Relaxed structures from a DFT study of the aqueous cleavage of the Si-O bond of Si(OCH3)2(CH2OC(O)(C(CH3)(=CH2)))-OCH3 by OH⁻; 3 further explicit waters

They can include metastable forms and fragments. Learned potentials proposed many of the starting structures.

The reactants' complex (8 C, 23 H, 9 O and 1 Si atoms, charge -1, singlet), relaxed in B3LYP-D4 in a continuum of water:
41
pbc="F F F"
C -1.643 -1.849 -2.628
C -2.028 -2.115 -1.368
C -3.363 -2.706 -1.01
C -1.143 -1.789 -0.216
O -1.507 -1.856 0.951
O 0.091 -1.4 -0.546
C 0.964 -0.963 0.524
Si 0.361 0.61 1.366
O 1.687 1.58 1.382
C 1.769 2.857 2.028
O -0.826 1.306 0.488
C -2.206 1.516 0.802
O -0.222 0.406 2.879
C 0.459 -0.209 3.975
O 2.103 -1.835 -2.747
O -0.378 1.69 -2.327
O 3.54 1.493 -0.803
O 2.041 0.772 -2.843
H -2.308 -2.071 -3.467
H -0.674 -1.402 -2.855
H -3.941 -2.013 -0.376
H -3.945 -2.923 -1.915
H -3.241 -3.638 -0.435
H 1.931 -0.79 0.037
H 1.089 -1.777 1.254
H 2.792 3.236 1.899
H 1.55 2.762 3.103
H 1.06 3.567 1.574
H -2.709 0.559 1.003
H -2.307 2.173 1.678
H -2.677 1.996 -0.067
H 1.399 0.319 4.2
H -0.198 -0.163 4.854
H 0.684 -1.265 3.751
H 1.401 -2.015 -2.101
H -0.51 1.539 -1.372
H 0.549 1.339 -2.525
H 2.916 1.51 -0.052
H 2.974 1.228 -1.599
H 2.097 -0.82 -2.82
H 2.372 1.141 -3.674

The products' complex (8 C, 23 H, 9 O and 1 Si atoms, charge -1, singlet), relaxed in B3LYP-D4 in a continuum of water:
41
pbc="F F F"
C -2.738 -0.565 2.32
C -3.058 -0.064 1.114
C -4.394 -0.266 0.456
C -2.066 0.729 0.325
O -2.297 1.151 -0.8
O -0.909 0.929 0.949
C 0.178 1.58 0.24
Si 1.132 0.362 -0.85
O 0.458 0.279 -2.373
C 0.255 1.399 -3.236
O 2.594 1.152 -0.997
C 3.635 0.772 -1.901
O 2.266 -1.218 2.159
C 1.24 -0.989 3.115
O -1.489 -1.736 -2.611
O 1.212 -1.093 -0.235
O -0.918 -2.617 0.003
O 3.758 1.063 1.635
H -1.755 -0.407 2.767
H -3.465 -1.152 2.886
H -4.28 -0.784 -0.511
H -4.88 0.701 0.245
H -5.056 -0.861 1.099
H -0.209 2.448 -0.315
H 0.838 1.953 1.035
H -0.226 1.04 -4.157
H 1.214 1.874 -3.497
H -0.399 2.15 -2.764
H 3.268 0.755 -2.94
H 4.032 -0.225 -1.647
H 4.446 1.509 -1.822
H 1.674 -1.083 4.122
H 0.808 0.022 3.015
H 0.425 -1.727 3.016
H -0.823 -1.015 -2.595
H -0.108 -2.02 -0.046
H 1.858 -1.198 1.237
H -1.513 -2.183 0.633
H 3.283 0.244 1.913
H -1.41 -2.123 -1.71
H 3.42 1.217 0.729

An intermediate (8 C, 23 H, 9 O and 1 Si atoms, charge -1, singlet), relaxed in B3LYP-D4 in a continuum of water:
41
pbc="F F F"
C -4.173 0.592 -0.027
C -3.64 -0.459 0.619
C -4.401 -1.72 0.922
C -2.218 -0.437 1.079
O -1.693 -1.391 1.644
O -1.578 0.698 0.84
C -0.167 0.767 1.156
Si 1.038 -0.252 0.05
O -0.196 -0.551 -1.214
C -0.813 0.476 -1.963
O 2.053 0.627 -0.994
C 2.273 0.43 -2.379
O 2.213 0 1.376
C 3.535 -0.494 1.313
O -1.603 -2.782 -1.501
O 1.288 -1.92 0.149
O 3.005 3.018 -0.084
O 2.434 2.333 2.625
H -5.213 0.567 -0.364
H -3.595 1.493 -0.235
H -5.433 -1.647 0.553
H -4.426 -1.916 2.006
H -3.918 -2.592 0.451
H 0.074 1.836 1.07
H -0.034 0.483 2.209
H -0.515 0.419 -3.025
H -0.542 1.481 -1.595
H -1.91 0.385 -1.91
H 3.359 0.443 -2.573
H 1.804 1.234 -2.969
H 1.871 -0.534 -2.724
H 3.573 -1.577 1.527
H 3.991 -0.326 0.321
H 4.156 0.023 2.065
H -1.369 -3.106 -2.382
H 2.877 2.937 0.884
H 0.753 -2.427 -0.477
H 2.677 2.149 -0.425
H 2.312 1.434 2.2
H -1.078 -1.938 -1.395
H 3.226 2.245 3.176
